Relaxed structures from a DFT study of the reaction N-H* + N-AlMeCl* → (N)2AlCl* + CH4 (later ligand exchange; following N-H* + AlMe2Cl → N-AlMeCl* + CH4; the grafted Al is bonded to one N and one NH2 of the surface) on AlN(10-10), with one NH2 on each top Al and one H on each top N

They can include metastable forms and reference structures, such as a clean host or a free molecule. Learned potentials proposed many of the starting structures, and made any amorphous part.

A slab (Al49ClH34N60), relaxed in r2SCAN+rVV10 with the first 72 atoms held:
144
Lattice="10.556 0 0 -4.6852 8.7729 0 0 0 30" pbc="T T F"
H 1.182 0.505 6
H 3.92 1.971 6
H 6.657 3.428 6
H -1.161 4.895 6
H 1.577 6.352 6
H 4.315 7.818 6
H 2.739 0.37 6.476
H 5.476 1.83 6.475
H 8.215 3.294 6.476
H 0.396 4.754 6.476
H 3.135 6.218 6.476
H 5.872 7.679 6.476
N 1.778 0.233 6.77
N 4.515 1.695 6.77
N 7.253 3.156 6.77
N -0.566 4.62 6.77
N 2.173 6.081 6.771
N 4.91 7.544 6.77
H 8.093 1.277 7.665
H 0.274 2.738 7.665
H 3.012 4.201 7.665
H 5.75 5.662 7.665
H -2.068 7.125 7.665
H 0.67 8.586 7.665
Al 1.391 0.721 8.49
Al 4.128 2.183 8.49
Al 6.866 3.645 8.49
Al -0.952 5.107 8.49
Al 1.786 6.569 8.49
Al 4.524 8.031 8.49
N 8.298 0.921 8.608
N 0.48 2.384 8.607
N 3.218 3.846 8.607
N 5.956 5.308 8.607
N -1.863 6.77 8.607
N 0.875 8.232 8.607
N 3.023 0.95 9.423
N 5.761 2.412 9.423
N -2.057 3.875 9.423
N 0.681 5.337 9.423
N 3.418 6.799 9.423
N -4.4 8.261 9.423
Al 6.633 0.752 9.457
Al 9.371 2.214 9.457
Al 1.553 3.676 9.457
Al 4.29 5.138 9.457
Al 7.028 6.6 9.457
Al -0.79 8.062 9.457
Al 0.003 0.001 11.213
N 6.924 0.212 11.232
Al 2.741 1.463 11.213
N -0.894 1.674 11.232
Al 5.479 2.925 11.213
N 1.844 3.136 11.232
Al -2.339 4.387 11.213
N 4.581 4.598 11.232
Al 0.398 5.849 11.213
N -3.237 6.06 11.232
Al 3.136 7.311 11.213
N -0.499 7.522 11.232
Al 5.278 0.001 12.131
N 1.648 0.214 12.116
Al 8.016 1.463 12.131
N 4.386 1.676 12.116
Al 0.198 2.925 12.131
N 7.124 3.138 12.116
Al 2.936 4.387 12.131
N -0.694 4.6 12.116
Al 5.673 5.849 12.131
N 2.043 6.062 12.116
Al -2.145 7.311 12.131
N 4.781 7.524 12.116
Al 1.363 0.73 13.923
N 8.3 0.948 13.917
Al 4.101 2.191 13.908
N 0.478 2.413 13.929
Al 6.855 3.661 13.908
N 3.208 3.858 13.919
Al -0.964 5.121 13.927
N 5.96 5.327 13.918
Al 1.752 6.574 13.89
N -1.874 6.79 13.923
Al 4.518 8.049 13.891
N 0.862 8.253 13.913
N 3.423 6.768 14.706
Al 6.641 0.741 14.782
N 3.013 0.944 14.821
Al -1.162 2.19 14.831
N 5.753 2.412 14.802
Al 1.568 3.667 14.838
N -2.059 3.868 14.825
Al 4.315 5.098 14.81
N 0.684 5.347 14.842
Al 7.033 6.584 14.834
Al -0.783 8.035 14.818
N 6.137 8.258 14.835
Al 3.168 7.285 16.437
N 6.922 0.192 16.549
Al 2.708 1.494 16.595
N 9.664 1.665 16.629
Al 5.466 2.957 16.583
N 1.834 3.162 16.641
Al -2.358 4.423 16.601
N 4.575 4.598 16.609
N 7.297 6.075 16.63
N -0.504 7.522 16.608
Al 0.475 5.903 16.662
Al 5.795 8.725 16.661
N 4.404 1.642 17.433
N -0.675 4.612 17.435
Al 0.596 8.758 17.443
N 1.641 0.195 17.45
Al 8.022 1.408 17.466
Al 0.19 2.92 17.547
N 7.15 3.08 17.45
N 2.145 6.166 17.539
Al -2.144 7.293 17.546
N 4.656 7.497 17.511
Al 2.934 4.431 17.575
Al 5.624 5.881 17.567
H 1.448 0.546 18.397
H 4.24 2.062 18.36
H 6.953 3.519 18.366
H -0.825 4.927 18.398
Al 2.872 7.46 18.938
N 8.172 0.586 19.19
N 3.219 3.678 19.233
N 6.008 5.147 19.217
N 1.032 8.144 19.192
N 0.343 2.417 19.312
N -1.812 6.816 19.29
H 0.364 7.401 19.426
H 9.148 0.475 19.453
H 2.637 2.891 19.495
H 5.287 4.505 19.535
H -2.36 6.034 19.635
H -0.514 2.18 19.797
H 5.638 0.049 19.944
H 0.805 3.088 19.916
H 7.724 1.054 19.974
H 3.273 4.283 20.043
H 6.121 5.806 19.979
H -1.854 7.524 20.013
Cl 3.403 6.615 20.853

A slab (Al49ClH34N60), relaxed in r2SCAN+rVV10 with the first 72 atoms held:
144
Lattice="10.556 0 0 -4.6852 8.7729 0 0 0 30" pbc="T T F"
H 1.182 0.505 6
H 3.92 1.971 6
H 6.657 3.428 6
H -1.161 4.895 6
H 1.577 6.352 6
H 4.315 7.818 6
H 2.739 0.37 6.476
H 5.476 1.83 6.475
H 8.215 3.294 6.476
H 0.396 4.754 6.476
H 3.135 6.218 6.476
H 5.872 7.679 6.476
N 1.778 0.233 6.77
N 4.515 1.695 6.77
N 7.253 3.156 6.77
N -0.566 4.62 6.77
N 2.173 6.081 6.771
N 4.91 7.544 6.77
H 8.093 1.277 7.665
H 0.274 2.738 7.665
H 3.012 4.201 7.665
H 5.75 5.662 7.665
H -2.068 7.125 7.665
H 0.67 8.586 7.665
Al 1.391 0.721 8.49
Al 4.128 2.183 8.49
Al 6.866 3.645 8.49
Al -0.952 5.107 8.49
Al 1.786 6.569 8.49
Al 4.524 8.031 8.49
N 8.298 0.921 8.608
N 0.48 2.384 8.607
N 3.218 3.846 8.607
N 5.956 5.308 8.607
N -1.863 6.77 8.607
N 0.875 8.232 8.607
N 3.023 0.95 9.423
N 5.761 2.412 9.423
N -2.057 3.875 9.423
N 0.681 5.337 9.423
N 3.418 6.799 9.423
N -4.4 8.261 9.423
Al 6.633 0.752 9.457
Al 9.371 2.214 9.457
Al 1.553 3.676 9.457
Al 4.29 5.138 9.457
Al 7.028 6.6 9.457
Al -0.79 8.062 9.457
Al 0.003 0.001 11.213
N 6.924 0.212 11.232
Al 2.741 1.463 11.213
N -0.894 1.674 11.232
Al 5.479 2.925 11.213
N 1.844 3.136 11.232
Al -2.339 4.387 11.213
N 4.581 4.598 11.232
Al 0.398 5.849 11.213
N -3.237 6.06 11.232
Al 3.136 7.311 11.213
N -0.499 7.522 11.232
Al 5.278 0.001 12.131
N 1.648 0.214 12.116
Al 8.016 1.463 12.131
N 4.386 1.676 12.116
Al 0.198 2.925 12.131
N 7.124 3.138 12.116
Al 2.936 4.387 12.131
N -0.694 4.6 12.116
Al 5.673 5.849 12.131
N 2.043 6.062 12.116
Al -2.145 7.311 12.131
N 4.781 7.524 12.116
Al 1.374 0.742 13.899
N 8.294 0.939 13.916
Al 4.107 2.199 13.905
N 0.471 2.414 13.934
Al 6.854 3.659 13.908
N 3.203 3.864 13.922
Al -0.959 5.117 13.929
N 5.95 5.323 13.918
Al 1.759 6.58 13.905
N -1.868 6.783 13.914
Al 4.508 8.04 13.897
N 0.859 8.252 13.909
Al 6.637 0.734 14.792
N 3.016 0.951 14.807
Al 9.376 2.183 14.837
N 5.757 2.415 14.803
Al 1.561 3.673 14.843
N -2.057 3.861 14.823
Al 4.304 5.104 14.822
Al 7.045 6.566 14.815
N 3.415 6.778 14.772
Al -0.786 8.033 14.81
N -4.392 8.253 14.778
N 0.685 5.353 14.859
Al 0.002 0.025 16.542
Al 3.14 7.314 16.53
N 6.874 0.18 16.551
Al 2.715 1.529 16.572
N 9.627 1.651 16.636
Al 5.477 2.952 16.586
N 1.818 3.182 16.645
Al -2.335 4.376 16.611
N 4.563 4.592 16.618
N 7.324 6.025 16.599
N -0.529 7.509 16.598
Al 0.461 5.903 16.68
N 4.842 7.479 17.331
Al 5.218 0.011 17.44
N 1.665 0.213 17.401
N 4.386 1.675 17.413
N 7.156 3.059 17.48
N -0.663 4.599 17.473
Al 5.684 5.814 17.526
Al -2.175 7.288 17.51
Al 7.979 1.321 17.592
Al 0.173 2.89 17.562
Al 2.923 4.437 17.614
N 2.115 6.195 17.642
H 1.452 0.562 18.344
H 4.201 2.079 18.345
H 4.606 7.882 18.254
H 6.946 3.463 18.404
H -0.841 4.896 18.437
N 7.943 0.233 19.086
N 3.155 3.634 19.248
N 5.87 5.222 19.244
Al 2.29 7.394 19.225
N 0.568 8.159 19.239
N 0.294 2.263 19.277
N -2.011 6.828 19.283
H -0.229 7.527 19.423
H 2.477 2.91 19.469
H -0.362 1.553 19.581
H 5.197 4.528 19.554
H -2.49 5.978 19.565
H 5.244 0.122 19.938
H 8.269 0.518 20.005
H 5.985 5.873 20.009
H -2.235 7.517 19.992
H 0.469 2.869 20.068
H 3.215 4.222 20.071
Cl 2.765 6.432 21.081

A slab (Al49ClH34N60), relaxed in r2SCAN+rVV10 with the first 72 atoms held:
144
Lattice="10.556 0 0 -4.6852 8.7729 0 0 0 30" pbc="T T F"
H 1.182 0.505 6
H 3.92 1.971 6
H 6.657 3.428 6
H -1.161 4.895 6
H 1.577 6.352 6
H 4.315 7.818 6
H 2.739 0.37 6.476
H 5.476 1.83 6.475
H 8.215 3.294 6.476
H 0.396 4.754 6.476
H 3.135 6.218 6.476
H 5.872 7.679 6.476
N 1.778 0.233 6.77
N 4.515 1.695 6.77
N 7.253 3.156 6.77
N -0.566 4.62 6.77
N 2.173 6.081 6.771
N 4.91 7.544 6.77
H 8.093 1.277 7.665
H 0.274 2.738 7.665
H 3.012 4.201 7.665
H 5.75 5.662 7.665
H -2.068 7.125 7.665
H 0.67 8.586 7.665
Al 1.391 0.721 8.49
Al 4.128 2.183 8.49
Al 6.866 3.645 8.49
Al -0.952 5.107 8.49
Al 1.786 6.569 8.49
Al 4.524 8.031 8.49
N 8.298 0.921 8.608
N 0.48 2.384 8.607
N 3.218 3.846 8.607
N 5.956 5.308 8.607
N -1.863 6.77 8.607
N 0.875 8.232 8.607
N 3.023 0.95 9.423
N 5.761 2.412 9.423
N -2.057 3.875 9.423
N 0.681 5.337 9.423
N 3.418 6.799 9.423
N -4.4 8.261 9.423
Al 6.633 0.752 9.457
Al 9.371 2.214 9.457
Al 1.553 3.676 9.457
Al 4.29 5.138 9.457
Al 7.028 6.6 9.457
Al -0.79 8.062 9.457
Al 0.003 0.001 11.213
N 6.924 0.212 11.232
Al 2.741 1.463 11.213
N -0.894 1.674 11.232
Al 5.479 2.925 11.213
N 1.844 3.136 11.232
Al -2.339 4.387 11.213
N 4.581 4.598 11.232
Al 0.398 5.849 11.213
N -3.237 6.06 11.232
Al 3.136 7.311 11.213
N -0.499 7.522 11.232
Al 5.278 0.001 12.131
N 1.648 0.214 12.116
Al 8.016 1.463 12.131
N 4.386 1.676 12.116
Al 0.198 2.925 12.131
N 7.124 3.138 12.116
Al 2.936 4.387 12.131
N -0.694 4.6 12.116
Al 5.673 5.849 12.131
N 2.043 6.062 12.116
Al -2.145 7.311 12.131
N 4.781 7.524 12.116
Al 1.373 0.732 13.91
N 8.293 0.948 13.921
Al 4.109 2.198 13.905
N 0.483 2.406 13.926
Al 6.842 3.653 13.911
N 3.218 3.871 13.919
Al -0.982 5.118 13.896
N 5.955 5.328 13.921
Al 1.766 6.575 13.904
N -1.869 6.797 13.919
Al 4.501 8.044 13.901
N 0.873 8.252 13.922
Al 6.649 0.731 14.824
N 3.025 0.952 14.811
Al -1.168 2.2 14.818
N 5.748 2.4 14.818
Al 1.58 3.657 14.831
N -2.067 3.872 14.806
Al 4.312 5.117 14.825
N 0.66 5.316 14.776
Al -3.512 6.58 14.827
N 3.416 6.793 14.796
Al -0.776 8.048 14.817
N 6.143 8.251 14.797
Al 0.366 5.867 16.536
Al 10.53 0.021 16.565
N 6.934 0.228 16.618
Al 2.746 1.485 16.593
N -0.889 1.683 16.607
Al 5.467 2.927 16.603
N 1.892 3.154 16.637
Al 8.196 4.416 16.583
N 4.598 4.589 16.613
N -3.227 6.078 16.621
Al 3.09 7.32 16.571
N -0.511 7.525 16.605
N 1.627 0.223 17.383
N 7.132 3.121 17.429
N -0.687 4.571 17.428
N 1.971 6.09 17.367
N 4.771 7.495 17.428
Al 8.038 1.476 17.53
N 4.423 1.6 17.505
Al 0.24 2.895 17.54
Al 2.951 4.475 17.531
Al -2.151 7.354 17.54
Al 5.695 5.816 17.565
Al 0.641 8.667 17.556
H 1.429 0.618 18.318
H 6.92 3.55 18.348
H -0.826 4.848 18.406
H 4.611 7.768 18.4
H 4.233 1.93 18.455
N 0.635 2.334 19.238
N 6.134 5.259 19.242
N 8.221 1.082 19.322
N 3.038 4.809 19.326
Al 1.782 6.128 19.253
N -1.877 7.32 19.325
N 1.257 8.026 19.29
H 2.067 8.645 19.513
H 9.09 0.715 19.691
H 1.368 2.896 19.665
H 6.918 5.714 19.696
H -0.117 2.33 19.914
H 5.375 5.149 19.901
H -1.389 6.655 19.906
H -2.501 7.858 19.912
H 7.927 1.804 19.971
H 0.56 8.15 20.021
H 3.273 4.263 20.141
Cl 0.304 5.431 20.737
